Relaxed structures from a DFT study of Ti at the coincidence interface of Rh(111) with β-Si3N4(0001)

They can include metastable forms and reference structures, such as a clean host or a free molecule. Learned potentials proposed many of the starting structures, and made any amorphous part.

A periodic cell (N96Rh124Si72Ti), relaxed in r2SCAN with the first 67 atoms held:
293
Lattice="13.4368 0 0 -6.7184 11.6366 0 0 0 22.7301" pbc="T T T"
Rh 10.272 2.327 1.402
Rh 6.217 4.758 1.366
Rh -0.51 6.887 1.366
Rh 3.595 9.337 1.402
Rh -5.709 11.634 1.366
Rh -0.433 11.614 1.402
Rh -0.466 2.345 1.535
Rh 4.921 2.306 1.535
Rh 8.904 4.659 1.485
Rh 2.261 6.991 1.535
Rh -1.768 9.264 1.485
Rh 6.298 9.356 1.485
Rh 11.728 0.051 1.618
Rh 7.529 2.377 1.618
Rh 0.896 9.215 1.618
Rh 3.647 0.031 1.661
Rh 8.957 0.002 1.681
Rh 2.267 2.318 1.717
Rh -1.8 4.586 1.661
Rh 0.871 4.637 1.717
Rh 3.578 4.687 1.717
Rh -3.114 6.835 1.651
Rh 4.869 7.025 1.661
Rh 7.474 7.039 1.651
Rh -4.362 9.404 1.651
N 11.208 1.064 20.898
N 2.041 1.397 20.892
N 6.912 1.42 20.898
N 4.489 4.951 20.892
N 0.186 5.294 20.892
N 8.804 5.269 20.897
N -2.246 8.872 20.897
N 6.876 9.138 20.897
N 2.033 9.158 20.898
Si 5.164 1.6 20.961
Si -1.199 2.488 20.961
Si 9.484 3.67 20.998
Si -1.53 5.523 21.014
Si 5.545 6.323 21.014
Si 2.751 7.554 20.961
Si 5.152 9.348 20.998
Si -1.201 10.26 20.998
Si -4.018 11.432 21.014
N -2.229 3.908 21.07
N 4.496 7.736 21.07
N -2.269 11.634 21.07
N 2.239 3.881 22.198
N 8.957 0.002 22.286
Si 10.708 0.246 22.33
Si 7.87 1.396 22.33
Si 1.521 2.25 22.301
N -0.155 2.424 22.279
N 4.697 2.535 22.279
Si 4.01 4.075 22.301
Si 1.185 5.318 22.301
N 2.175 6.682 22.279
N -4.48 7.76 22.282
Si 1.574 10 22.33
N 9.006 2.753 22.417
Si 8.342 6.039 22.371
N 6.59 6.101 22.415
N -1.86 6.539 22.415
Si -2.683 8.087 22.371
Si 7.775 9.152 22.371
N 4.597 10.22 22.417
N -0.169 10.305 22.417
N -4.733 10.638 22.415
Rh 6.285 1.538 3.693
Rh 11.617 1.556 3.687
Rh 8.928 6.189 3.746
Rh -3.101 8.52 3.744
Rh 2.248 8.56 3.692
Rh 0.882 1.535 3.76
Rh 3.629 1.558 3.821
Rh 8.953 1.57 3.794
Rh -0.469 3.842 3.828
Rh 4.948 3.883 3.764
Rh 7.603 3.893 3.808
Rh 10.299 3.862 3.803
Rh -1.782 6.195 3.792
Rh 0.882 6.227 3.76
Rh 3.56 6.249 3.825
Rh 6.252 6.204 3.789
Rh -0.449 8.521 3.806
Rh 4.91 8.552 3.793
Rh 7.608 8.574 3.752
Rh -4.475 10.881 3.788
Rh -1.772 10.871 3.801
Rh 0.882 10.86 3.794
Rh 3.592 10.863 3.797
Rh 6.286 10.869 3.802
Rh 2.24 3.881 3.876
Rh 2.223 0.792 5.948
Rh -4.48 7.763 5.878
Rh -3.124 10.088 5.941
Rh 4.957 0.794 5.979
Rh 7.623 0.794 5.954
Rh 10.309 0.769 5.958
Rh 12.973 0.783 5.967
Rh 0.875 3.11 6.013
Rh 3.594 3.087 6.014
Rh 6.276 3.092 5.981
Rh 8.964 3.118 5.989
Rh 11.641 3.082 5.992
Rh -0.428 5.443 5.953
Rh 4.925 5.418 5.955
Rh 7.606 5.43 5.956
Rh 10.294 5.439 5.967
Rh 2.254 5.453 6.011
Rh -1.787 7.757 5.969
Rh 0.905 7.774 5.979
Rh 3.566 7.782 5.984
Rh 6.273 7.775 5.962
Rh -5.822 10.093 5.975
Rh -0.455 10.093 5.986
Rh 2.221 10.087 5.955
Rh 4.921 10.086 5.965
Rh 0.876 0.011 8.123
Rh 3.562 0.028 8.081
Rh 8.959 0.009 8.133
Rh 6.28 4.639 8.135
Rh -1.754 4.675 8.1
Rh -3.183 7.015 8.14
Rh -0.43 7.002 8.133
Rh 4.925 6.956 8.097
Rh 7.65 7.003 8.107
Rh -4.476 9.274 8.124
Rh 6.27 0.051 8.155
Rh 2.23 2.325 8.167
Rh 10.332 2.316 8.152
Rh 7.649 2.382 8.198
Rh 0.902 4.671 8.163
Rh 3.593 4.651 8.161
Rh 8.992 4.677 8.182
Rh -1.821 9.339 8.174
Rh 0.842 9.327 8.184
Rh 3.556 9.3 8.154
Rh 6.291 9.261 8.219
Rh 4.945 11.592 8.171
Rh -0.426 2.328 8.271
Rh 4.923 2.35 8.275
Rh 2.231 6.975 8.268
Rh 6.323 6.24 10.181
Rh -1.825 6.279 10.188
Rh -4.53 10.815 10.168
Rh 9.001 1.576 10.329
Rh 10.488 3.837 10.296
Rh 2.245 3.883 10.295
Rh 4.801 8.415 10.292
Rh 3.567 10.832 10.316
Rh 0.868 10.915 10.317
Rh -1.853 11.023 10.291
Rh 11.63 1.435 10.358
Rh 6.396 1.633 10.369
Rh -0.476 8.589 10.425
Rh 2.104 8.626 10.367
Rh 6.248 10.795 10.367
Rh 0.937 1.464 10.513
Rh 3.564 1.717 10.522
Rh -0.285 3.833 10.52
Rh 4.978 3.948 10.514
Rh 7.686 3.943 10.47
Rh 3.478 6.105 10.512
Rh 0.813 6.219 10.509
Rh 8.981 6.24 10.468
Rh -3.159 8.562 10.463
Ti 7.631 8.528 10.581
N 2.08 1.345 12.283
Si 9.313 3.678 12.325
N 4.495 4.997 12.278
N 0.144 5.264 12.274
N 8.629 5.264 12.279
Si -1.58 5.551 12.314
Si 5.599 6.354 12.318
N -2.213 8.713 12.304
Si 5.295 9.476 12.325
Si -1.154 10.066 12.325
Si -4.035 11.338 12.319
N 11.233 1.205 12.389
N 6.765 1.349 12.391
Si 5.073 1.535 12.376
Si -1.188 2.571 12.37
N 11.08 3.942 12.384
Si 2.827 7.496 12.368
N 4.59 7.827 12.392
N 2.136 9.049 12.39
N 6.989 9.159 12.352
N -2.251 11.479 12.383
N 2.239 3.867 13.581
N 2.238 11.626 13.615
Si 10.7 0.232 13.673
Si 7.875 1.375 13.676
Si 1.561 2.265 13.676
Si 3.966 4.083 13.674
Si 1.193 5.258 13.675
Si 8.226 6.141 13.717
N 8.958 7.726 13.692
Si -2.745 7.909 13.725
Si 1.571 9.999 13.674
N -0.18 10.137 13.748
N 4.747 10.287 13.749
N -0.172 2.498 13.772
N 4.631 2.466 13.771
N 8.875 2.82 13.753
N -2.031 6.337 13.786
N 6.511 6.328 13.789
N 2.257 6.644 13.769
Si 7.945 9.144 13.768
N -4.495 10.559 13.797
N 0.224 5.299 15.15
N 11.196 1.034 15.167
N 2.008 1.409 15.153
N 6.932 1.41 15.169
Si 5.19 1.605 15.187
Si -1.2 2.443 15.186
Si 9.434 3.672 15.178
N 11.191 3.858 15.156
N 4.482 4.902 15.15
N 8.721 5.279 15.167
Si -1.528 5.465 15.196
Si 5.503 6.334 15.197
Si 2.721 7.562 15.184
N 4.47 7.761 15.156
N -2.234 8.777 15.169
N 2.019 9.168 15.166
N 6.938 9.173 15.197
Si 5.19 9.374 15.18
Si -1.195 10.197 15.175
Si -3.983 11.443 15.199
N -2.232 11.627 15.155
Si 10.701 0.187 16.599
Si 7.916 1.409 16.6
Si 1.529 2.262 16.595
N -0.222 2.435 16.622
N 4.712 2.461 16.622
N 8.941 2.841 16.628
N 2.238 3.872 16.58
Si 3.986 4.064 16.595
Si 1.198 5.292 16.595
Si 8.246 6.139 16.609
N -2.005 6.333 16.634
N 6.492 6.315 16.635
N 2.223 6.722 16.622
N 8.957 7.749 16.614
Si -2.731 7.939 16.613
Si 7.918 9.169 16.63
Si 1.531 10.022 16.597
N -0.223 10.192 16.623
N 4.712 10.221 16.627
N -4.491 10.602 16.643
N 2.237 11.63 16.591
N 11.21 1.023 18.045
N 2.001 1.406 18.042
N 6.941 1.436 18.047
N 4.496 4.905 18.04
N 0.218 5.316 18.041
N 1.999 9.168 18.045
Si 5.188 1.605 18.064
Si -1.203 2.456 18.062
Si 9.45 3.682 18.075
N 11.196 3.877 18.087
N 8.721 5.283 18.052
Si -1.534 5.488 18.087
Si 5.521 6.335 18.087
Si 2.729 7.565 18.062
N 4.479 7.754 18.087
N -2.223 8.784 18.052
N 6.934 9.193 18.063
Si 5.183 9.364 18.077
Si -1.2 10.217 18.073
Si -3.99 11.44 18.09
N -2.241 11.632 18.088
N 8.957 -0.001 19.508
Si 10.705 0.183 19.481
Si 7.925 1.422 19.481
Si 1.523 2.267 19.476
N -0.226 2.45 19.494
N 4.707 2.458 19.494
N 8.961 2.841 19.526
N 2.238 3.878 19.491
Si 3.991 4.065 19.477
Si 1.201 5.303 19.477
Si 8.257 6.143 19.493
N 6.508 6.316 19.533
N -2.008 6.356 19.532
N 2.234 6.727 19.495
N -4.479 7.757 19.517
Si -2.732 7.957 19.495
Si 7.911 9.17 19.5
Si 1.523 10.03 19.48
N -0.225 10.218 19.524
N 4.696 10.211 19.525
N -4.501 10.598 19.536

A periodic cell (N96Rh124Si72Ti), relaxed in r2SCAN with the first 67 atoms held:
293
Lattice="13.4368 0 0 -6.7184 11.6366 0 0 0 22.7301" pbc="T T T"
Rh 10.272 2.327 1.402
Rh 6.217 4.758 1.366
Rh -0.51 6.887 1.366
Rh 3.595 9.337 1.402
Rh -5.709 11.634 1.366
Rh -0.433 11.614 1.402
Rh -0.466 2.345 1.535
Rh 4.921 2.306 1.535
Rh 8.904 4.659 1.485
Rh 2.261 6.991 1.535
Rh -1.768 9.264 1.485
Rh 6.298 9.356 1.485
Rh 11.728 0.051 1.618
Rh 7.529 2.377 1.618
Rh 0.896 9.215 1.618
Rh 3.647 0.031 1.661
Rh 8.957 0.002 1.681
Rh 2.267 2.318 1.717
Rh -1.8 4.586 1.661
Rh 0.871 4.637 1.717
Rh 3.578 4.687 1.717
Rh -3.114 6.835 1.651
Rh 4.869 7.025 1.661
Rh 7.474 7.039 1.651
Rh -4.362 9.404 1.651
N 11.208 1.064 20.898
N 2.041 1.397 20.892
N 6.912 1.42 20.898
N 4.489 4.951 20.892
N 0.186 5.294 20.892
N 8.804 5.269 20.897
N -2.246 8.872 20.897
N 6.876 9.138 20.897
N 2.033 9.158 20.898
Si 5.164 1.6 20.961
Si -1.199 2.488 20.961
Si 9.484 3.67 20.998
Si -1.53 5.523 21.014
Si 5.545 6.323 21.014
Si 2.751 7.554 20.961
Si 5.152 9.348 20.998
Si -1.201 10.26 20.998
Si -4.018 11.432 21.014
N -2.229 3.908 21.07
N 4.496 7.736 21.07
N -2.269 11.634 21.07
N 2.239 3.881 22.198
N 8.957 0.002 22.286
Si 10.708 0.246 22.33
Si 7.87 1.396 22.33
Si 1.521 2.25 22.301
N -0.155 2.424 22.279
N 4.697 2.535 22.279
Si 4.01 4.075 22.301
Si 1.185 5.318 22.301
N 2.175 6.682 22.279
N -4.48 7.76 22.282
Si 1.574 10 22.33
N 9.006 2.753 22.417
Si 8.342 6.039 22.371
N 6.59 6.101 22.415
N -1.86 6.539 22.415
Si -2.683 8.087 22.371
Si 7.775 9.152 22.371
N 4.597 10.22 22.417
N -0.169 10.305 22.417
N -4.733 10.638 22.415
Rh 6.282 1.528 3.692
Rh 11.612 1.544 3.691
Rh 8.921 6.178 3.744
Rh -3.109 8.515 3.745
Rh 2.244 8.552 3.691
Rh 0.875 1.522 3.761
Rh 3.625 1.548 3.825
Rh 8.948 1.557 3.799
Rh -0.478 3.834 3.822
Rh 4.944 3.874 3.763
Rh 7.598 3.884 3.805
Rh 10.292 3.852 3.8
Rh -1.784 6.186 3.789
Rh 0.877 6.22 3.768
Rh 3.554 6.24 3.821
Rh 6.248 6.198 3.791
Rh -0.453 8.516 3.805
Rh 4.901 8.545 3.799
Rh 7.601 8.566 3.751
Rh 0.879 10.848 3.796
Rh -4.48 10.872 3.79
Rh -1.776 10.863 3.804
Rh 3.584 10.851 3.805
Rh 6.274 10.856 3.808
Rh 2.236 3.874 3.872
Rh 2.214 0.781 5.947
Rh -1.806 7.749 5.944
Rh 8.945 7.755 5.872
Rh 4.943 0.779 5.989
Rh 7.611 0.778 5.96
Rh 10.298 0.754 5.959
Rh 12.96 0.771 5.988
Rh 0.865 3.082 5.981
Rh 3.58 3.078 6.01
Rh 6.267 3.081 5.978
Rh 8.956 3.105 5.987
Rh 11.633 3.067 5.986
Rh -0.434 5.427 5.957
Rh 2.238 5.436 6.015
Rh 4.912 5.404 5.954
Rh 7.597 5.421 5.962
Rh 10.289 5.425 5.961
Rh 0.886 7.757 5.989
Rh 3.557 7.768 5.975
Rh 6.265 7.76 5.957
Rh -3.144 10.073 5.962
Rh -0.469 10.074 5.998
Rh 2.211 10.07 5.961
Rh 4.922 10.069 5.995
Rh 7.606 10.091 5.97
Rh 0.862 0.005 8.135
Rh 3.537 0.017 8.093
Rh 6.263 4.621 8.132
Rh -1.767 4.655 8.094
Rh 4.916 6.936 8.096
Rh -3.186 7.004 8.107
Rh 7.645 7 8.119
Rh -4.49 9.258 8.135
Rh 2.227 11.61 8.147
Rh 6.261 0.025 8.16
Rh 2.213 2.318 8.15
Rh 10.318 2.285 8.155
Rh 7.635 2.352 8.18
Rh 3.577 4.647 8.171
Rh 0.893 4.682 8.2
Rh 8.984 4.661 8.177
Rh -0.437 6.979 8.157
Rh 2.231 6.968 8.246
Rh -1.837 9.319 8.178
Rh 0.825 9.295 8.214
Rh 3.539 9.272 8.161
Rh 6.254 9.257 8.183
Rh 4.932 11.564 8.2
Rh -0.445 2.309 8.257
Rh 4.908 2.338 8.269
Rh -1.87 6.217 10.172
Rh 6.353 6.186 10.178
Rh -4.527 10.803 10.185
Rh 8.98 1.524 10.315
Rh 2.236 3.827 10.281
Rh 10.443 3.806 10.294
Rh 4.79 8.366 10.297
Rh 0.821 10.859 10.349
Rh -1.872 11.028 10.292
Rh 11.6 1.369 10.367
Rh 6.385 1.612 10.362
Rh -0.339 3.814 10.423
Rh 7.671 3.888 10.421
Rh -3.173 8.547 10.447
Rh 2.062 8.559 10.393
Rh 3.55 10.786 10.353
Rh 0.916 1.472 10.532
Rh 3.546 1.685 10.51
Rh 4.952 3.968 10.496
Ti 0.743 6.186 10.528
Rh 8.954 6.2 10.467
Rh -0.562 8.516 10.493
Rh 7.584 8.491 10.467
Rh 6.253 10.767 10.451
Rh 3.325 6.095 10.563
N 2.089 1.373 12.284
Si 9.338 3.716 12.333
N 4.479 5.021 12.273
N 8.68 5.298 12.307
N 0.196 5.364 12.301
Si -1.54 5.556 12.307
Si 5.623 6.345 12.311
N -2.1 8.71 12.252
N 6.987 9.283 12.282
Si 5.275 9.494 12.324
Si -1.092 10.123 12.321
Si -4.01 11.376 12.314
N 11.263 1.206 12.394
N 6.781 1.377 12.39
Si 5.089 1.565 12.368
Si -1.156 2.565 12.354
N 11.121 3.942 12.372
Si 2.882 7.533 12.412
N 4.635 7.831 12.391
N 2.209 9.1 12.399
N -2.227 11.501 12.384
N 8.974 0.018 13.623
N 2.25 3.895 13.598
Si 10.716 0.25 13.681
Si 7.892 1.402 13.675
Si 1.576 2.291 13.683
Si 3.976 4.104 13.675
Si 1.216 5.294 13.702
Si 8.261 6.184 13.718
N -4.448 7.776 13.653
Si -2.703 7.931 13.691
Si 7.963 9.19 13.708
Si 1.603 10.026 13.689
N -0.155 2.52 13.769
N 4.642 2.486 13.767
N 8.896 2.844 13.75
N -2.015 6.35 13.774
N 6.537 6.348 13.783
N 2.281 6.682 13.796
N -0.147 10.163 13.759
N 4.749 10.299 13.755
N -4.464 10.589 13.784
N -2.21 8.793 15.15
N 4.506 0.009 15.153
N 11.214 1.052 15.17
N 2.024 1.427 15.154
N 6.947 1.434 15.166
Si 5.205 1.625 15.183
Si -1.185 2.465 15.182
Si 9.448 3.697 15.177
N -2.232 3.879 15.153
N 4.501 4.919 15.15
N 0.237 5.324 15.163
N 8.743 5.31 15.168
Si -1.516 5.487 15.192
Si 5.525 6.351 15.194
Si 2.744 7.587 15.208
N 4.493 7.779 15.163
N 2.042 9.191 15.181
N 6.96 9.197 15.158
Si 5.212 9.391 15.177
Si -1.174 10.216 15.176
Si -3.964 11.463 15.195
N 8.968 0.012 16.595
Si 10.716 0.202 16.599
Si 7.928 1.427 16.598
Si 1.541 2.277 16.597
N -0.21 2.452 16.622
N 4.722 2.475 16.62
N 8.95 2.861 16.624
N 2.25 3.888 16.583
Si 3.999 4.079 16.594
Si 1.21 5.308 16.605
Si 8.26 6.157 16.611
N 6.506 6.33 16.636
N -1.996 6.35 16.63
N 2.237 6.737 16.634
N -4.467 7.767 16.601
Si -2.719 7.956 16.598
Si 7.931 9.185 16.605
Si 1.544 10.041 16.607
N -0.21 10.206 16.628
N 4.73 10.236 16.625
N -4.478 10.616 16.632
N 11.219 1.033 18.047
N 2.007 1.414 18.042
N 6.948 1.446 18.044
N 4.506 4.914 18.041
N 0.224 5.327 18.044
N -2.217 8.794 18.046
N 6.945 9.202 18.046
N 4.483 0.005 18.086
Si 5.194 1.615 18.061
Si -1.195 2.467 18.062
Si 9.457 3.694 18.075
N -2.234 3.888 18.086
N 8.73 5.296 18.053
Si -1.528 5.5 18.084
Si 5.53 6.345 18.087
Si 2.739 7.576 18.072
N 4.488 7.764 18.09
N 2.009 9.18 18.052
Si 5.194 9.374 18.073
Si -1.194 10.226 18.074
Si -3.984 11.448 18.087
N 8.96 0.005 19.51
Si 10.71 0.187 19.48
Si 7.927 1.428 19.481
Si 1.526 2.272 19.478
N -0.223 2.456 19.496
N 4.711 2.462 19.493
N 8.965 2.847 19.523
N 2.242 3.883 19.491
Si 3.996 4.069 19.475
Si 1.204 5.307 19.48
Si 8.261 6.149 19.494
N 6.512 6.322 19.535
N -2.005 6.361 19.532
N 2.238 6.73 19.497
N -4.476 7.762 19.513
Si -2.729 7.963 19.489
Si 7.912 9.174 19.493
Si 1.525 10.037 19.484
N -0.223 10.223 19.526
N 4.703 10.216 19.523
N -4.499 10.603 19.532

A periodic cell (N96Rh124Si72Ti), relaxed in r2SCAN with the first 67 atoms held:
293
Lattice="13.4368 0 0 -6.7184 11.6366 0 0 0 22.7301" pbc="T T T"
Rh 10.272 2.327 1.402
Rh 6.217 4.758 1.366
Rh -0.51 6.887 1.366
Rh 3.595 9.337 1.402
Rh -5.709 11.634 1.366
Rh -0.433 11.614 1.402
Rh -0.466 2.345 1.535
Rh 4.921 2.306 1.535
Rh 8.904 4.659 1.485
Rh 2.261 6.991 1.535
Rh -1.768 9.264 1.485
Rh 6.298 9.356 1.485
Rh 11.728 0.051 1.618
Rh 7.529 2.377 1.618
Rh 0.896 9.215 1.618
Rh 3.647 0.031 1.661
Rh 8.957 0.002 1.681
Rh 2.267 2.318 1.717
Rh -1.8 4.586 1.661
Rh 0.871 4.637 1.717
Rh 3.578 4.687 1.717
Rh -3.114 6.835 1.651
Rh 4.869 7.025 1.661
Rh 7.474 7.039 1.651
Rh -4.362 9.404 1.651
N 11.208 1.064 20.898
N 2.041 1.397 20.892
N 6.912 1.42 20.898
N 4.489 4.951 20.892
N 0.186 5.294 20.892
N 8.804 5.269 20.897
N -2.246 8.872 20.897
N 6.876 9.138 20.897
N 2.033 9.158 20.898
Si 5.164 1.6 20.961
Si -1.199 2.488 20.961
Si 9.484 3.67 20.998
Si -1.53 5.523 21.014
Si 5.545 6.323 21.014
Si 2.751 7.554 20.961
Si 5.152 9.348 20.998
Si -1.201 10.26 20.998
Si -4.018 11.432 21.014
N -2.229 3.908 21.07
N 4.496 7.736 21.07
N -2.269 11.634 21.07
N 2.239 3.881 22.198
N 8.957 0.002 22.286
Si 10.708 0.246 22.33
Si 7.87 1.396 22.33
Si 1.521 2.25 22.301
N -0.155 2.424 22.279
N 4.697 2.535 22.279
Si 4.01 4.075 22.301
Si 1.185 5.318 22.301
N 2.175 6.682 22.279
N -4.48 7.76 22.282
Si 1.574 10 22.33
N 9.006 2.753 22.417
Si 8.342 6.039 22.371
N 6.59 6.101 22.415
N -1.86 6.539 22.415
Si -2.683 8.087 22.371
Si 7.775 9.152 22.371
N 4.597 10.22 22.417
N -0.169 10.305 22.417
N -4.733 10.638 22.415
Rh 6.27 1.537 3.679
Rh 11.629 1.561 3.676
Rh -3.102 8.52 3.749
Rh 2.253 8.544 3.679
Rh 0.881 1.531 3.763
Rh 3.627 1.554 3.825
Rh 8.956 1.559 3.805
Rh -0.47 3.84 3.828
Rh 4.95 3.88 3.764
Rh 7.606 3.883 3.812
Rh 10.295 3.856 3.808
Rh -1.782 6.194 3.791
Rh 0.881 6.228 3.76
Rh 3.559 6.247 3.826
Rh 6.254 6.203 3.793
Rh 8.926 6.185 3.75
Rh -0.448 8.526 3.812
Rh 4.908 8.553 3.801
Rh 7.608 8.573 3.75
Rh -4.474 10.878 3.79
Rh -1.77 10.869 3.808
Rh 0.888 10.859 3.806
Rh 3.588 10.86 3.811
Rh 6.277 10.866 3.813
Rh 2.239 3.877 3.875
Rh 2.223 0.794 5.941
Rh -0.426 5.436 5.942
Rh 4.918 5.409 5.942
Rh 8.956 7.758 5.883
Rh 4.953 0.786 5.99
Rh 7.629 0.786 5.976
Rh 10.301 0.758 5.978
Rh 12.969 0.782 5.981
Rh 0.871 3.104 6.014
Rh 3.594 3.082 6.014
Rh 6.276 3.084 5.984
Rh 8.966 3.107 6.002
Rh 11.638 3.075 5.994
Rh 7.605 5.423 5.967
Rh 10.294 5.43 5.967
Rh 2.251 5.452 6.01
Rh -1.783 7.754 5.967
Rh 0.906 7.773 5.982
Rh 3.564 7.778 5.992
Rh 6.272 7.765 5.963
Rh -5.824 10.095 5.97
Rh -3.132 10.081 5.967
Rh -0.457 10.091 6.001
Rh 2.22 10.094 5.978
Rh 4.925 10.077 6.001
Rh 0.896 0.009 8.128
Rh 3.525 0.025 8.097
Rh 6.261 4.648 8.133
Rh -1.74 4.689 8.102
Rh 4.934 6.923 8.099
Rh -3.175 7.006 8.134
Rh -0.443 6.979 8.13
Rh 7.652 7.005 8.13
Rh -4.482 9.264 8.135
Rh 6.281 0.046 8.163
Ti 8.957 -0.001 8.167
Rh 2.229 2.328 8.163
Rh 10.334 2.295 8.166
Rh 7.65 2.369 8.202
Rh 3.585 4.646 8.157
Rh 0.903 4.663 8.159
Rh 8.995 4.669 8.185
Rh -1.824 9.336 8.184
Rh 0.837 9.319 8.203
Rh 3.539 9.298 8.164
Rh 6.261 9.271 8.185
Rh 4.944 11.585 8.201
Rh -0.432 2.321 8.27
Rh 4.923 2.341 8.271
Rh 2.228 6.97 8.267
Rh 6.345 6.198 10.19
Rh -1.823 6.275 10.191
Rh -4.522 10.803 10.189
Rh 9.005 1.537 10.322
Rh 2.242 3.878 10.294
Rh 10.47 3.852 10.299
Rh 4.821 8.405 10.299
Rh 3.547 10.827 10.32
Rh 0.886 10.909 10.318
Rh -1.851 11.016 10.297
Rh 11.64 1.406 10.364
Rh 6.401 1.622 10.366
Rh 2.114 8.608 10.362
Rh 0.932 1.467 10.509
Rh 3.551 1.704 10.51
Rh -0.297 3.826 10.511
Rh 4.983 3.947 10.507
Rh 7.69 3.922 10.468
Rh 3.465 6.101 10.513
Rh 0.807 6.215 10.503
Rh 8.994 6.208 10.453
Rh 7.592 8.5 10.468
Rh -3.155 8.566 10.465
Rh -0.522 8.579 10.453
Rh 6.268 10.776 10.451
N 2.076 1.365 12.281
Si 9.314 3.707 12.333
N 4.491 4.993 12.276
N 0.145 5.272 12.277
N 8.631 5.285 12.287
Si -1.576 5.556 12.318
Si 5.598 6.342 12.317
N -2.185 8.713 12.295
N 6.981 9.266 12.295
Si 5.275 9.473 12.332
Si -1.154 10.087 12.332
Si -4.026 11.37 12.319
N 11.229 1.212 12.391
N 6.771 1.361 12.392
Si 5.08 1.555 12.368
Si -1.193 2.579 12.368
N 11.08 3.951 12.387
Si 2.829 7.501 12.368
N 4.599 7.822 12.386
N 2.152 9.063 12.389
N -2.245 11.498 12.386
N 8.957 -0.001 13.613
N 2.238 3.878 13.587
Si 10.699 0.242 13.677
Si 7.876 1.386 13.678
Si 1.557 2.277 13.678
Si 3.964 4.088 13.676
Si 1.193 5.268 13.676
Si 8.229 6.167 13.715
N 8.956 7.754 13.674
Si -2.743 7.92 13.72
Si 7.947 9.177 13.72
Si 1.577 10.006 13.676
N -0.174 10.149 13.748
N 4.733 10.29 13.748
N -0.175 2.506 13.77
N 4.633 2.474 13.769
N 8.877 2.831 13.75
N -2.034 6.346 13.787
N 6.511 6.343 13.785
N 2.257 6.655 13.769
N -4.48 10.578 13.788
N 4.484 4.909 15.15
N 4.49 -0.001 15.156
N 11.198 1.041 15.168
N 2.008 1.417 15.151
N 6.934 1.42 15.169
Si 5.193 1.613 15.185
Si -1.2 2.453 15.186
Si 9.434 3.685 15.176
N 11.19 3.867 15.157
N 0.223 5.308 15.15
N 8.723 5.295 15.163
Si -1.529 5.475 15.197
Si 5.504 6.343 15.195
Si 2.723 7.569 15.185
N 4.472 7.768 15.156
N -2.231 8.786 15.165
N 2.02 9.175 15.168
N 6.942 9.19 15.166
Si 5.192 9.381 15.176
Si -1.192 10.206 15.176
Si -3.979 11.453 15.197
N 8.957 0 16.59
Si 10.703 0.192 16.599
Si 7.917 1.416 16.599
Si 1.53 2.268 16.595
N -0.221 2.442 16.622
N 4.713 2.467 16.621
N 8.94 2.85 16.625
N 2.238 3.879 16.58
Si 3.987 4.07 16.595
Si 1.198 5.298 16.595
Si 8.247 6.148 16.608
N -2.006 6.341 16.635
N 6.493 6.323 16.634
N 2.224 6.728 16.621
N -4.48 7.758 16.606
Si -2.731 7.947 16.609
Si 7.918 9.177 16.61
Si 1.532 10.028 16.599
N -0.221 10.197 16.624
N 4.715 10.226 16.624
N -4.49 10.609 16.635
N 11.211 1.027 18.045
N 2.001 1.409 18.041
N 6.941 1.44 18.046
N 4.497 4.909 18.04
N 0.218 5.321 18.041
N 8.721 5.289 18.05
N 2 9.172 18.045
N 4.477 -0.001 18.087
Si 5.188 1.609 18.063
Si -1.202 2.461 18.062
Si 9.45 3.688 18.074
N -2.241 3.881 18.087
Si -1.534 5.493 18.087
Si 5.522 6.34 18.086
Si 2.73 7.569 18.062
N 4.48 7.758 18.086
N -2.224 8.789 18.05
N 6.936 9.197 18.051
Si 5.185 9.367 18.074
Si -1.2 10.221 18.073
Si -3.991 11.443 18.087
N 8.957 0.001 19.508
Si 10.706 0.184 19.481
Si 7.925 1.424 19.481
Si 1.523 2.269 19.477
N -0.226 2.452 19.494
N 4.708 2.46 19.494
N 8.961 2.844 19.524
N 2.239 3.88 19.491
Si 3.992 4.066 19.476
Si 1.201 5.305 19.477
Si 8.257 6.145 19.493
N 6.508 6.319 19.533
N -2.008 6.358 19.533
N 2.234 6.729 19.494
N -4.48 7.759 19.514
Si -2.733 7.96 19.494
Si 7.909 9.171 19.494
Si 1.523 10.032 19.481
N -0.225 10.22 19.523
N 4.698 10.213 19.523
N -4.503 10.6 19.534
